Relaxed point defects in NdPO4 (P6222)

Each is one defect in a periodic cell, named by the atoms that it adds and removes. Nearby atoms may have rearranged, and its site needn't be the most stable one. Unless it was free, the lattice is the bulk crystal's, which may come from another functional.

One interstitial Cu atom (CuNd3O12P3, net moment 1 μB), relaxed in r2SCAN with the lattice free:
19
Lattice="-0.0247 -0.0158 6.377 3.5537 6.0739 -0.0295 -3.4849 6.0341 -0.0016" pbc="T T T"
Nd -0.169 6.128 0.035
O -1.262 3.979 0.136
O 1.66 7.712 0.161
P -1.55 2.819 1.109
O -0.356 2.529 2.027
O 0.854 9.222 2.052
Nd 1.931 3.317 2.157
O -1.176 6.953 2.214
O 0.591 5.309 2.286
P -0.349 6.11 3.195
O -1.239 5.216 4.092
O 0.439 6.974 4.185
Nd -1.5 2.701 4.297
Cu -3.316 5.83 4.288
O 0.869 3.189 4.385
O -0.255 9.805 4.475
P -1.473 9.48 5.373
O -1.245 8.269 6.285
O 1.693 4.586 6.352
